Relaxed point defects in TeSr2As2MgCd (R3m)

Each is one defect in a periodic cell, named by the atoms that it adds and removes. Nearby atoms may have rearranged, and its site needn't be the most stable one. Unless it was free, the lattice is the bulk crystal's, which may come from another functional.

One Te vacancy (As18Cd9Mg9Sr18Te8), relaxed in r2SCAN+rVV10:
62
Lattice="-2.2468 -6.4858 11.3286 -2.2468 1.2972 -22.6572 15.7273 6.4858 -11.3286" pbc="T T T"
Cd 8.985 5.186 -27.366
As 6.749 3.887 -26.523
As 11.232 3.894 -26.528
Sr 4.497 2.594 -24.671
Sr 9.033 2.568 -24.66
Te 9.001 5.166 -22.664
Sr 11.235 3.836 -20.682
Sr 6.74 3.892 -20.659
As 4.491 2.594 -18.781
As 8.987 2.595 -18.785
Mg 2.245 1.295 -17.921
Mg 6.742 1.295 -17.934
Mg 11.235 1.297 -17.937
Mg 13.475 5.187 -17.934
Cd -2.244 -1.302 -16.024
Cd 2.246 -1.296 -16.018
Cd 4.492 2.593 -16.025
Cd 8.988 2.594 -16.031
As -0.008 -2.603 -15.18
As 2.25 1.308 -15.18
As 6.741 1.294 -15.201
As 11.237 1.295 -15.201
As 13.477 5.189 -15.199
Sr 8.987 0.001 -13.351
Sr 11.233 3.892 -13.351
Sr -2.295 -3.919 -13.33
Sr 0.002 -0.001 -13.341
Sr 4.496 -0.003 -13.342
Te -2.26 -1.32 -11.338
Te 2.248 -1.298 -11.332
Te 8.986 2.595 -11.341
Sr 13.529 5.215 -9.353
Sr 0.001 -2.595 -9.331
Sr 2.248 1.297 -9.331
Sr 6.737 1.3 -9.338
Sr 11.234 1.297 -9.34
As -2.245 -3.892 -7.452
As -0.003 0.002 -7.451
As 4.493 0.002 -7.452
As 8.985 -0.011 -7.469
As 11.243 3.899 -7.469
Mg 2.247 -1.297 -6.6
Mg 6.743 -1.297 -6.605
Mg 8.987 2.595 -6.604
Mg 13.479 2.6 -6.606
Cd -2.241 -3.892 -4.695
Cd -0.001 0 -4.696
Cd 4.494 0.002 -4.696
Cd 8.988 0.003 -4.709
As 2.249 -1.298 -3.866
As 6.743 -1.296 -3.872
Sr 4.495 -2.595 -2.022
Sr -0.001 -2.539 -2.002
Te -2.233 -3.869 -0.009
Te 2.233 -3.868 -0.011
Te 4.466 0.001 -0.011
Te 9.014 -0.001 -0.007
Sr 2.202 -1.271 1.979
Sr 6.737 -1.296 1.991
As 0.001 -2.595 3.877
As 4.484 -2.589 3.875
Mg 2.248 -3.889 4.737
